Relaxed surfaces of NiCr2Se4 (Fd-3m)

Miller indices refer to the conventional cell with roughly a = 10.3 Å. A slab's termination, or an adsorbate's site, needn't be the most stable one. Unless it was free, the lattice is the bulk crystal's, which may come from another functional.

A (111) slab (16 Cr, 8 Ni and 32 Se atoms, net moment 33.8 μB), relaxed in r2SCAN:
56
Lattice="7.3071 0 0 0 12.6563 0 0 0 26.2124" pbc="T T F"
Cr 5.48 3.032 7.516
Ni 1.827 5.361 8.078
Se 1.827 7.555 8.542
Se 0.046 10.513 8.646
Se 3.608 10.513 8.646
Se 5.48 0.96 8.736
Se 3.7 4.169 8.68
Se 7.26 4.169 8.68
Se 5.48 7.382 8.678
Se 1.827 1.028 8.753
Ni 5.48 11.407 9.771
Cr 0.012 8.45 10.014
Cr 3.642 8.45 10.014
Cr 5.48 5.326 10.113
Cr 1.827 11.539 10.06
Cr 0.017 2.069 10.152
Cr 3.637 2.069 10.152
Se 5.48 3.183 11.504
Se 1.827 9.438 11.486
Se 5.48 9.389 11.526
Se 0.095 0.032 11.612
Se 3.559 0.032 11.612
Se 1.827 3.046 11.598
Se 3.763 6.374 11.555
Se 7.198 6.374 11.555
Ni 1.827 5.3 12.348
Ni 5.48 11.584 12.395
Cr 1.827 1.072 13.145
Cr 5.48 7.365 13.067
Ni 1.827 9.509 13.818
Ni 5.48 3.137 13.865
Se 5.48 5.391 14.614
Se 3.748 8.405 14.6
Se 7.212 8.405 14.6
Se 0.109 2.063 14.657
Se 3.544 2.063 14.657
Se 1.827 5.254 14.708
Se 1.827 11.705 14.687
Se 5.48 11.656 14.727
Cr 1.827 3.112 16.1
Cr 3.671 6.368 16.06
Cr 7.29 6.368 16.06
Cr 5.48 9.555 16.152
Cr 3.665 12.644 16.199
Cr 7.295 12.644 16.199
Ni 1.827 9.687 16.442
Se 1.827 1.056 17.534
Se 0.047 4.269 17.532
Se 3.607 4.269 17.532
Se 5.48 7.41 17.459
Se 1.827 7.478 17.477
Se 3.699 10.58 17.566
Se 7.261 10.58 17.566
Se 5.48 0.882 17.67
Ni 5.48 3.076 18.135
Cr 1.827 5.406 18.696

A (111) slab (8 Cr, 4 Ni and 16 Se atoms, net moment 17.4 μB), relaxed in r2SCAN with the first 11 atoms held:
28
Lattice="7.3071 0 0 -3.6535 6.3281 0 0 0 25.4667" pbc="T T F"
Se 1.827 3.164 11.506
Se 3.742 0.051 11.579
Se 7.219 0.051 11.579
Se 5.48 3.062 11.579
Ni -1.827 5.273 12.36
Cr 5.48 1.055 13.106
Ni 1.827 3.164 13.852
Se -0.088 2.058 14.634
Se 3.742 2.058 14.634
Se 1.827 5.376 14.634
Se -1.827 5.273 14.706
Cr 1.827 3.164 7.417
Ni -1.827 5.273 8.037
Se 1.827 1.109 8.656
Se 5.48 1.055 8.736
Se 0.047 4.191 8.656
Se 3.606 4.191 8.656
Cr -0.031 2.092 10.138
Cr 3.684 2.092 10.138
Cr 1.827 5.309 10.138
Cr -1.827 3.19 16.169
Cr -3.631 6.315 16.169
Cr -0.022 6.315 16.169
Ni 1.827 3.164 16.494
Se 1.827 1.023 17.541
Se 5.48 1.055 17.485
Se -0.027 4.234 17.541
Se 3.681 4.234 17.541

A (210) slab (20 Cr, 10 Ni and 40 Se atoms, net moment 40.1 μB), relaxed in r2SCAN with the first 28 atoms held:
70
Lattice="10.3338 0 0 -5.1669 11.5535 0 0 0 25.3398" pbc="T T F"
Se 5.229 8.06 10.606
Se 7.688 2.227 10.718
Cr 5.167 2.311 10.69
Se 2.646 2.395 10.662
Cr -2.583 8.087 10.69
Se -0.063 8.115 10.774
Ni 1.292 0.578 11.268
Cr 2.583 4.621 11.845
Se 5.104 4.593 11.761
Cr 0 10.398 11.845
Se 2.521 10.482 11.817
Se 0.063 4.649 11.929
Se -2.521 10.314 11.873
Ni 3.875 8.665 12.423
Se 5.229 1.127 12.917
Cr 7.75 1.155 13.001
Se 2.521 6.848 13.029
Cr 0 6.932 13.001
Se -2.521 7.016 12.973
Se -0.063 1.183 13.085
Ni 6.459 5.199 13.578
Se 2.521 3.55 14.128
Se -0.063 9.215 14.072
Se 7.813 3.382 14.184
Cr 0 3.466 14.156
Cr -2.583 9.243 14.156
Se 5.229 9.271 14.24
Ni 3.875 1.733 14.734
Se -0.178 7.213 7.049
Se 8.269 1.03 7.158
Se 2.283 1.293 7.186
Se 5.404 6.935 7.214
Cr -2.46 7.146 7.54
Cr 0.002 1.611 7.928
Se 0.147 3.956 8.114
Se 2.693 9.313 8.264
Se 5.035 3.467 8.411
Cr 5.123 9.059 8.447
Cr 2.551 3.414 8.469
Se -2.72 9.338 8.469
Ni 1.248 7.546 8.83
Ni 2.882 0.088 9.15
Cr 2.622 11.534 9.436
Se 2.671 5.706 9.539
Cr 5.188 5.724 9.472
Se 5.237 0.04 9.606
Se 7.717 5.832 9.555
Se 5.113 11.363 9.55
Ni -1.203 3.958 10.014
Se 7.86 0.043 15.31
Se 5.086 6.027 15.254
Se -2.621 11.448 15.323
Se 0.021 5.709 15.364
Cr 2.615 5.968 15.387
Cr -5.133 11.545 15.356
Ni -2.403 5.624 15.714
Ni 1.207 9.836 16.022
Ni 1.422 3.891 16.272
Cr 7.634 2.322 16.359
Se -2.742 7.961 16.373
Cr 5.106 8.276 16.399
Se -0.161 2.229 16.514
Se 2.671 8.081 16.62
Se 5.247 1.711 16.655
Cr 5.047 4.068 16.709
Cr -2.493 10.139 17.342
Se 7.258 4.402 17.641
Se 2.982 4.729 17.695
Se 5.385 10.377 17.661
Se -0.216 10.091 17.836

A (211) slab (20 Cr, 10 Ni and 40 Se atoms, net moment 41 μB), relaxed in r2SCAN with the first 22 atoms held:
70
Lattice="7.3071 0 0 0 17.8987 0 0 0 24.8269" pbc="T T F"
Se 5.48 4.439 11.257
Cr 1.827 0 11.359
Se 1.827 4.366 11.359
Ni 1.827 6.712 11.359
Cr 5.48 8.949 11.359
Ni 1.827 11.187 11.359
Se 1.827 13.532 11.359
Se 5.48 13.46 11.461
Se 0.088 1.528 12.362
Se 3.565 1.528 12.362
Cr 0 14.916 12.413
Cr 3.654 14.916 12.413
Se 3.742 10.405 12.464
Se 7.219 10.405 12.464
Se 1.827 16.371 13.366
Ni 5.48 0.746 13.468
Cr 1.827 2.983 13.468
Ni 5.48 5.22 13.468
Se 5.48 7.566 13.468
Cr 5.48 11.932 13.468
Se 5.48 16.299 13.468
Se 1.827 7.494 13.57
Se 1.827 7.862 6.942
Se 5.48 7.602 7.259
Cr 5.48 3.261 7.449
Se 0.081 13.533 8.187
Se 3.573 13.533 8.187
Se 0.047 4.558 8.259
Se 3.607 4.558 8.259
Cr 0.043 8.88 8.347
Cr 3.61 8.88 8.347
Ni 1.827 6.23 8.56
Se 1.827 10.425 9.13
Se 5.48 1.562 9.194
Cr 5.48 5.979 9.237
Se 5.48 10.36 9.204
Ni 5.48 12.789 9.167
Se 1.827 1.516 9.349
Cr 1.827 14.704 9.266
Ni 5.48 17.16 9.4
Cr 0.026 2.975 10.305
Cr 3.627 2.975 10.305
Se 3.739 7.445 10.282
Se 7.222 7.445 10.282
Se 0.128 16.35 10.329
Se 3.526 16.35 10.329
Ni 1.827 11.874 13.985
Se 3.684 13.376 14.427
Se 7.277 13.376 14.427
Se 0.121 4.491 14.494
Se 3.533 4.491 14.494
Cr 0.027 8.973 14.631
Cr 3.626 8.973 14.631
Se 5.48 10.428 15.496
Se 5.48 1.742 15.603
Cr 1.827 6.084 15.635
Ni 1.827 17.076 15.619
Se 1.827 1.605 15.698
Se 1.827 10.313 15.704
Cr 5.48 14.61 15.682
Cr 5.48 17.29 15.709
Ni 5.48 6.137 16.004
Cr 0.026 3.194 16.518
Cr 3.627 3.194 16.518
Se 0.025 7.484 16.606
Se 3.629 7.484 16.606
Se 3.715 16.16 16.723
Se 7.246 16.16 16.723
Se 5.48 4.401 17.625
Se 1.827 4.478 17.607

A (100) slab (8 Cr, 4 Ni and 16 Se atoms, net moment 16 μB), relaxed in r2SCAN:
28
Lattice="7.3071 0 0 0 7.3071 0 0 0 24.7389" pbc="T T F"
Se 3.666 0.132 7.063
Se 7.294 0.132 7.063
Cr 1.827 0.134 8.365
Ni 5.48 0.133 8.428
Se 1.827 2.103 9.763
Se 5.48 2.076 9.81
Se 1.827 5.47 9.762
Se 5.48 5.498 9.81
Cr 3.679 3.787 9.926
Cr 7.282 3.787 9.926
Ni 1.827 0.133 11.002
Se 3.742 0.133 12.366
Se 7.218 0.133 12.366
Cr 5.48 1.96 12.37
Se 3.742 3.787 12.373
Se 7.218 3.787 12.373
Cr 5.48 5.613 12.369
Ni 1.827 3.787 13.737
Cr 3.679 0.133 14.813
Cr 7.282 0.133 14.813
Se 5.48 1.844 14.929
Se 5.48 5.729 14.928
Se 1.827 1.817 14.977
Se 1.827 5.757 14.976
Ni 5.48 3.787 16.311
Cr 1.827 3.787 16.374
Se 3.666 3.786 17.676
Se 7.294 3.786 17.676

A (110) slab (12 Cr, 6 Ni and 24 Se atoms, net moment 24.3 μB), relaxed in r2SCAN with the first 14 atoms held:
42
Lattice="7.3071 0 0 0 10.3338 0 0 0 23.5023" pbc="T T F"
Se 5.48 0.063 10.794
Se 1.827 10.271 10.794
Cr 5.48 2.583 10.882
Cr 1.827 7.75 10.882
Se 5.48 5.104 10.97
Se 1.827 5.229 10.97
Ni 1.827 1.292 12.709
Se 3.742 2.646 12.709
Se 7.219 2.646 12.709
Cr 0 5.167 12.709
Cr 3.654 5.167 12.709
Se 0.088 7.688 12.709
Se 3.565 7.688 12.709
Ni 5.48 9.042 12.709
Se 5.48 4.873 7.073
Se 1.827 5.461 7.073
Se 5.48 0.179 7.239
Se 1.827 10.155 7.239
Cr 5.48 2.594 7.584
Cr 1.827 7.739 7.584
Ni 1.827 4.06 8.878
Ni 5.48 6.274 8.878
Cr 0 0 9.011
Cr 3.654 0 9.011
Se 3.66 2.527 9.129
Se 7.301 2.527 9.129
Se 0.006 7.807 9.129
Se 3.647 7.807 9.129
Se 5.48 0.131 14.453
Se 1.827 5.166 14.451
Se 5.48 5.168 14.451
Se 1.827 10.203 14.453
Cr 5.48 2.704 14.633
Cr 1.827 7.63 14.633
Ni 1.827 1.902 15.621
Ni 5.48 8.432 15.621
Cr 0 0 16.039
Cr 3.654 0 16.039
Se 3.833 2.379 16.534
Se 7.127 2.379 16.534
Se 0.18 7.955 16.534
Se 3.474 7.955 16.534

A (331) slab (20 Cr, 10 Ni and 40 Se atoms, net moment 42.6 μB), relaxed in r2SCAN with the first 24 atoms held:
70
Lattice="7.3071 0 0 3.6535 15.9255 0 0 0 26.1337" pbc="T T F"
Cr 3.654 0.838 11.303
Cr 7.307 0.838 11.303
Cr 9.134 8.801 11.303
Se 3.742 14.31 11.881
Se 7.219 14.31 11.881
Se 5.48 6.246 11.996
Se 1.827 6.368 11.968
Ni 9.134 12.992 12.192
Cr 5.48 3.772 12.489
Ni 5.48 10.477 12.785
Se 1.827 1.176 13.009
Se 5.48 1.298 12.981
Se 3.565 9.159 13.096
Se 7.396 9.159 13.096
Cr 3.654 6.705 13.674
Cr 7.307 6.705 13.674
Cr 5.48 14.668 13.674
Se 3.742 4.252 14.252
Se 7.219 4.252 14.252
Se 5.48 12.235 14.338
Se 9.134 12.113 14.367
Ni 1.827 2.934 14.563
Cr 9.134 9.639 14.859
Ni 5.48 0.419 15.156
Se 7.026 3.221 7.229
Se 9.158 10.345 7.183
Se 5.494 10.426 7.271
Se 4.763 5.813 7.706
Cr 1.934 8.096 8.036
Se 2.369 5.634 8.087
Se 7.289 13.347 8.338
Se 3.728 13.359 8.286
Cr 3.734 10.947 8.811
Cr 7.262 10.911 8.816
Ni 7.287 1.798 8.933
Cr 5.736 3.989 9.03
Se 7.349 8.369 9.5
Se 5.508 0.341 9.596
Se 1.825 0.393 9.556
Se 3.665 8.534 9.636
Ni 5.426 6.842 9.697
Ni 9.193 13.828 9.688
Cr 5.471 13.793 9.991
Ni 1.899 4.704 10.23
Se 3.835 3.333 10.6
Se 9.129 11.233 10.609
Se 5.503 11.345 10.571
Se 7.363 3.338 10.816
Se 5.492 6.937 15.42
Se 1.828 7.099 15.357
Se 3.743 15.001 15.504
Se 7.208 15.014 15.506
Cr 3.662 12.588 16.087
Cr 7.282 12.601 16.075
Cr 5.476 4.499 16.189
Ni 1.805 4.851 16.389
Se 1.792 1.904 16.471
Se 7.346 10.09 16.619
Se 3.601 10.077 16.667
Ni 5.468 8.785 16.788
Se 5.461 1.99 16.984
Cr 5.472 15.488 17.232
Se 9.117 12.973 17.812
Se 5.474 13.083 17.792
Se 7.278 4.746 17.93
Se 3.652 4.753 17.914
Cr 9.106 10.638 18.147
Cr 3.357 2.362 18.223
Cr 7.557 2.352 18.238
Se 1.812 0.853 19.489

A (100) slab (16 Cr, 8 Ni and 32 Se atoms, net moment 32.1 μB), relaxed in r2SCAN:
56
Lattice="7.3071 0 0 0 14.6142 0 0 0 24.7389" pbc="T T F"
Se 0 3.761 7.101
Se 0 7.199 7.101
Se 3.654 3.801 7.218
Se 3.654 7.16 7.218
Cr 1.781 5.48 7.41
Cr 5.526 5.48 7.41
Ni 0 3.306 9.428
Ni 0 7.655 9.428
Cr 3.654 3.611 9.729
Cr 3.654 7.35 9.729
Se 2 12.787 9.671
Se 5.307 12.787 9.671
Se 1.909 1.83 9.821
Se 5.398 1.83 9.821
Se 1.876 5.48 9.806
Se 5.432 5.48 9.806
Se 1.909 9.13 9.821
Se 5.398 9.13 9.821
Cr 3.654 11.031 9.966
Cr 3.654 14.544 9.966
Ni 0 12.787 10.89
Ni 0 5.48 11.126
Se 3.654 3.564 12.274
Se 3.654 7.397 12.274
Se 0 0.074 12.355
Se 3.654 0.074 12.384
Cr 1.827 1.815 12.369
Cr 5.48 1.815 12.369
Cr 1.827 9.146 12.369
Cr 5.48 9.146 12.369
Se 0 10.887 12.355
Se 3.654 10.887 12.384
Se 0 3.564 12.464
Se 0 7.397 12.464
Ni 3.654 5.48 13.613
Ni 3.654 12.787 13.849
Cr 0 11.031 14.773
Cr 0 14.544 14.773
Se 1.744 1.83 14.918
Se 5.563 1.83 14.918
Se 1.778 5.48 14.933
Se 5.529 5.48 14.933
Se 1.744 9.13 14.918
Se 5.563 9.13 14.918
Cr 0 3.611 15.01
Cr 0 7.35 15.01
Se 1.653 12.787 15.068
Se 5.654 12.787 15.068
Ni 3.654 3.306 15.311
Ni 3.654 7.655 15.311
Cr 1.873 5.48 17.329
Cr 5.434 5.48 17.329
Se 0 3.801 17.52
Se 0 7.16 17.52
Se 3.654 3.761 17.638
Se 3.654 7.199 17.638

A (111) slab (24 Cr, 12 Ni and 48 Se atoms, net moment 54 μB), relaxed in r2SCAN with the first 33 atoms held:
84
Lattice="7.3071 0 0 3.6535 18.9844 0 0 0 26.2124" pbc="T T F"
Se 5.48 3.164 11.506
Se 1.827 9.492 11.506
Se 5.48 15.82 11.506
Se 0.088 0.051 11.579
Se 3.565 0.051 11.579
Se 1.827 3.062 11.579
Se 3.742 6.379 11.579
Se 7.219 6.379 11.579
Se 5.48 9.39 11.579
Se 3.565 12.707 11.579
Se 7.396 12.707 11.579
Se 9.134 15.718 11.579
Ni 1.827 5.273 12.36
Ni 5.48 11.602 12.36
Ni 9.134 17.93 12.36
Cr 1.827 1.055 13.106
Cr 5.48 7.383 13.106
Cr 9.134 13.711 13.106
Ni 5.48 3.164 13.852
Ni 1.827 9.492 13.852
Ni 5.48 15.82 13.852
Se 3.565 2.058 14.634
Se 7.396 2.058 14.634
Se 5.48 5.376 14.634
Se 3.742 8.386 14.634
Se 7.219 8.386 14.634
Se 9.134 11.704 14.634
Se 3.565 14.715 14.634
Se 7.396 14.715 14.634
Se 5.48 18.032 14.634
Se 1.827 5.273 14.706
Se 5.48 11.602 14.706
Se 9.134 17.93 14.706
Cr 5.48 3.343 7.514
Cr 5.48 15.683 7.496
Ni 9.134 17.965 8.038
Se 5.48 1.18 8.606
Se 1.827 7.546 8.584
Se 3.601 10.506 8.639
Se 7.36 10.506 8.639
Se 3.711 16.844 8.647
Se 7.25 16.844 8.647
Se 1.827 1.063 8.737
Se 3.608 4.253 8.714
Se 7.352 4.253 8.714
Se 5.48 7.387 8.712
Se 5.48 13.621 8.732
Se 9.134 13.696 8.729
Ni 1.827 5.551 9.773
Ni 5.48 11.381 9.757
Cr 3.623 8.465 10.028
Cr 7.338 8.465 10.028
Cr 9.134 11.562 10.049
Cr 3.632 2.117 10.126
Cr 7.328 2.117 10.126
Cr 5.48 5.299 10.119
Cr 3.635 14.738 10.124
Cr 7.325 14.738 10.124
Cr 5.48 17.964 10.131
Cr 1.827 3.136 16.088
Cr 3.664 6.337 16.096
Cr 7.297 6.337 16.096
Cr 5.48 9.538 16.168
Cr 3.677 12.649 16.164
Cr 7.283 12.649 16.164
Cr 9.134 15.831 16.167
Cr 7.329 18.927 16.184
Cr 10.939 18.927 16.184
Ni 5.48 15.743 16.364
Ni 5.48 2.839 16.489
Ni 9.134 9.698 16.493
Se 1.827 1.036 17.487
Se 3.676 4.184 17.506
Se 7.285 4.184 17.506
Se 1.827 7.441 17.517
Se 5.48 7.393 17.48
Se 5.48 13.686 17.541
Se 9.134 13.711 17.497
Se 3.678 16.828 17.507
Se 7.283 16.828 17.507
Se 3.717 10.616 17.576
Se 7.244 10.616 17.576
Se 5.48 0.812 17.654
Cr 1.827 5.276 18.597
